Relaxed structures: Ru(0001) on Na2O(110) (antifluorite structure)

The metal film is strained to fit the substrate, and the learned potential PET-MAD placed it. DFT then relaxed the substrate's upper half and the film's two nearest planes, with the rest of the film rigid.

The interface (50 Na, 25 O and 64 Ru atoms), relaxed in r2SCAN+rVV10:
139
Lattice="0 5.4779 0 -19.3671 0 0 0 0 27.5315" pbc="T T F"
Na -17.432 1.254 5.5
Na -13.558 1.254 5.5
Na -9.685 1.254 5.5
Na -5.811 1.254 5.5
Na -1.938 1.254 5.5
Na -17.428 4.205 5.503
Na -13.555 4.205 5.503
Na -9.682 4.205 5.503
Na -5.808 4.205 5.503
Na -1.935 4.205 5.503
O -15.494 5.47 5.656
O -11.62 5.47 5.656
O -7.747 5.47 5.656
O -3.873 5.47 5.656
O 0 5.47 5.656
O -17.432 2.734 7.404
O -13.559 2.734 7.404
O -9.685 2.734 7.404
O -5.812 2.734 7.404
O -1.938 2.734 7.404
Na -15.494 1.364 7.475
Na -11.62 1.364 7.475
Na -7.747 1.364 7.475
Na -3.874 1.364 7.475
Na 0 1.364 7.475
Na -19.364 4.097 7.477
Na -15.491 4.097 7.477
Na -11.617 4.097 7.477
Na -7.744 4.097 7.477
Na -3.871 4.097 7.477
O -15.494 0 9.411
O -11.62 0 9.411
O -7.747 0 9.411
O -3.873 0 9.411
O 0 0 9.411
Na -17.43 1.369 9.411
Na -13.557 1.369 9.411
Na -9.684 1.369 9.411
Na -5.81 1.369 9.411
Na -1.937 1.369 9.411
Na -17.43 4.108 9.41
Na -13.557 4.108 9.41
Na -9.684 4.108 9.41
Na -5.81 4.108 9.41
Na -1.937 4.108 9.41
Na -15.495 1.411 11.348
Na -7.749 1.355 11.332
Na -3.869 1.355 11.329
O -17.434 2.737 11.331
O -13.551 2.74 11.332
O -9.679 2.739 11.332
O -5.809 2.728 11.33
O -1.942 2.731 11.33
Na -15.496 4.122 11.31
Na -7.751 4.066 11.349
Na -3.867 4.062 11.348
Na -11.596 1.402 11.365
Na -0.02 1.393 11.361
Na -11.616 4.104 11.361
Na -0.003 4.096 11.354
Na -17.451 1.26 13.24
Na -13.538 1.259 13.233
Na -5.809 1.415 13.231
Na -2.004 1.369 13.246
Na -17.357 4.037 13.239
Na -13.642 4.034 13.238
Na -9.694 4.137 13.248
Na -1.921 4.123 13.241
Na -5.809 4.195 13.244
O -15.491 0.033 13.296
Na -9.609 1.383 13.25
O -7.783 5.415 13.342
O -0.081 0.032 13.406
O -11.532 0.063 13.435
O -3.826 5.399 13.354
Ru -15.486 0.528 15.547
Ru -10.811 0.561 15.635
Ru -0.808 0.565 15.624
Ru -8.112 4.84 15.563
Ru -3.5 4.838 15.569
Ru -8.189 2.065 15.72
Ru -3.456 2.069 15.722
Ru -15.505 3.294 15.711
Ru -0.913 3.306 15.749
Ru -5.819 0.659 15.821
Ru -17.93 2.07 15.801
Ru -13.064 2.068 15.792
Ru -10.722 3.299 15.756
Ru -5.816 3.3 15.807
Ru -17.963 4.739 15.786
Ru -13.033 4.717 15.778
Ru -13.922 0.633 17.744
Ru -9.07 0.617 17.674
Ru -4.177 0.628 17.739
Ru -16.28 1.963 17.718
Ru -1.778 1.975 17.705
Ru -9.031 3.398 17.698
Ru -4.173 3.405 17.73
Ru -16.294 4.74 17.708
Ru -1.809 4.749 17.684
Ru -18.747 0.645 17.778
Ru -11.45 1.971 17.753
Ru -6.653 2 17.785
Ru -18.742 3.371 17.787
Ru -13.912 3.371 17.756
Ru -11.45 4.73 17.765
Ru -6.657 4.726 17.767
Ru -15.5 0.628 19.825
Ru -10.658 0.628 19.825
Ru -5.816 0.628 19.825
Ru -0.974 0.628 19.825
Ru -17.921 1.997 19.825
Ru -13.079 1.997 19.825
Ru -8.237 1.997 19.825
Ru -3.395 1.997 19.825
Ru -15.5 3.367 19.825
Ru -10.658 3.367 19.825
Ru -5.816 3.367 19.825
Ru -0.974 3.367 19.825
Ru -17.921 4.736 19.825
Ru -13.079 4.736 19.825
Ru -8.237 4.736 19.825
Ru -3.395 4.736 19.825
Ru -18.727 0.628 21.953
Ru -13.886 0.628 21.953
Ru -9.044 0.628 21.953
Ru -4.202 0.628 21.953
Ru -16.307 1.997 21.953
Ru -11.465 1.997 21.953
Ru -6.623 1.997 21.953
Ru -1.781 1.997 21.953
Ru -18.727 3.367 21.953
Ru -13.886 3.367 21.953
Ru -9.044 3.367 21.953
Ru -4.202 3.367 21.953
Ru -16.307 4.736 21.953
Ru -11.465 4.736 21.953
Ru -6.623 4.736 21.953
Ru -1.781 4.736 21.953

The substrate's slab alone (50 Na and 25 O atoms), relaxed in r2SCAN+rVV10:
75
Lattice="0 5.4779 0 -19.3671 0 0 0 0 27.5315" pbc="T T F"
Na -17.432 1.254 5.5
Na -13.558 1.254 5.5
Na -9.685 1.254 5.5
Na -5.811 1.254 5.5
Na -1.938 1.254 5.5
Na -17.428 4.205 5.503
Na -13.555 4.205 5.503
Na -9.682 4.205 5.503
Na -5.808 4.205 5.503
Na -1.935 4.205 5.503
O -15.494 5.47 5.656
O -11.62 5.47 5.656
O -7.747 5.47 5.656
O -3.873 5.47 5.656
O 0 5.47 5.656
O -17.432 2.734 7.404
O -13.559 2.734 7.404
O -9.685 2.734 7.404
O -5.812 2.734 7.404
O -1.938 2.734 7.404
Na -15.494 1.364 7.475
Na -11.62 1.364 7.475
Na -7.747 1.364 7.475
Na -3.874 1.364 7.475
Na 0 1.364 7.475
Na -19.364 4.097 7.477
Na -15.491 4.097 7.477
Na -11.617 4.097 7.477
Na -7.744 4.097 7.477
Na -3.871 4.097 7.477
O -15.494 0 9.411
O -11.62 0 9.411
O -7.747 0 9.411
O -3.873 0 9.411
O 0 0 9.411
Na -17.43 1.369 9.411
Na -13.557 1.369 9.411
Na -9.684 1.369 9.411
Na -5.81 1.369 9.411
Na -1.937 1.369 9.411
Na -17.43 4.108 9.41
Na -13.557 4.108 9.41
Na -9.684 4.108 9.41
Na -5.81 4.108 9.41
Na -1.937 4.108 9.41
Na -15.496 1.373 11.343
Na -11.623 1.373 11.343
Na -7.75 1.373 11.343
Na -3.876 1.373 11.343
Na -0.003 1.373 11.343
Na -19.365 4.107 11.342
Na -15.491 4.107 11.342
Na -11.618 4.107 11.342
Na -7.745 4.107 11.342
Na -3.871 4.107 11.342
O -17.431 2.738 11.414
O -13.558 2.738 11.414
O -9.685 2.738 11.414
O -5.811 2.738 11.414
O -1.938 2.738 11.414
O -15.494 5.476 13.166
O -11.621 5.476 13.166
O -7.747 5.476 13.166
O -3.874 5.476 13.166
O 0 5.476 13.166
Na -17.431 1.256 13.319
Na -13.558 1.256 13.319
Na -9.684 1.256 13.319
Na -5.811 1.256 13.319
Na -1.938 1.256 13.319
Na -17.427 4.211 13.32
Na -13.554 4.211 13.32
Na -9.681 4.211 13.32
Na -5.807 4.211 13.32
Na -1.934 4.211 13.32

The strained film alone (64 Ru atoms), relaxed in r2SCAN+rVV10:
64
Lattice="0 5.4779 0 -19.3671 0 0 0 0 27.5315" pbc="T T F"
Ru -15.5 0.631 15.688
Ru -10.658 0.631 15.688
Ru -5.816 0.631 15.688
Ru -0.974 0.631 15.688
Ru -17.921 2 15.688
Ru -13.079 2 15.688
Ru -8.237 2 15.688
Ru -3.395 2 15.688
Ru -15.5 3.37 15.688
Ru -10.658 3.37 15.688
Ru -5.816 3.37 15.688
Ru -0.974 3.37 15.688
Ru -17.921 4.739 15.688
Ru -13.079 4.739 15.688
Ru -8.237 4.739 15.688
Ru -3.395 4.739 15.688
Ru -18.737 0.631 17.7
Ru -13.896 0.631 17.7
Ru -9.054 0.631 17.7
Ru -4.212 0.631 17.7
Ru -16.316 2 17.7
Ru -11.475 2 17.7
Ru -6.633 2 17.7
Ru -1.791 2 17.7
Ru -18.737 3.37 17.7
Ru -13.896 3.37 17.7
Ru -9.054 3.37 17.7
Ru -4.212 3.37 17.7
Ru -16.316 4.739 17.7
Ru -11.475 4.739 17.7
Ru -6.633 4.739 17.7
Ru -1.791 4.739 17.7
Ru -15.5 0.632 19.788
Ru -10.659 0.632 19.788
Ru -5.817 0.632 19.788
Ru -0.975 0.632 19.788
Ru -17.921 2.002 19.788
Ru -13.079 2.002 19.788
Ru -8.238 2.002 19.788
Ru -3.396 2.002 19.788
Ru -15.5 3.371 19.788
Ru -10.659 3.371 19.788
Ru -5.817 3.371 19.788
Ru -0.975 3.371 19.788
Ru -17.921 4.74 19.788
Ru -13.079 4.74 19.788
Ru -8.238 4.74 19.788
Ru -3.396 4.74 19.788
Ru -18.728 0.632 21.916
Ru -13.886 0.632 21.916
Ru -9.045 0.632 21.916
Ru -4.203 0.632 21.916
Ru -16.307 2.002 21.916
Ru -11.466 2.002 21.916
Ru -6.624 2.002 21.916
Ru -1.782 2.002 21.916
Ru -18.728 3.371 21.916
Ru -13.886 3.371 21.916
Ru -9.045 3.371 21.916
Ru -4.203 3.371 21.916
Ru -16.307 4.74 21.916
Ru -11.466 4.74 21.916
Ru -6.624 4.74 21.916
Ru -1.782 4.74 21.916
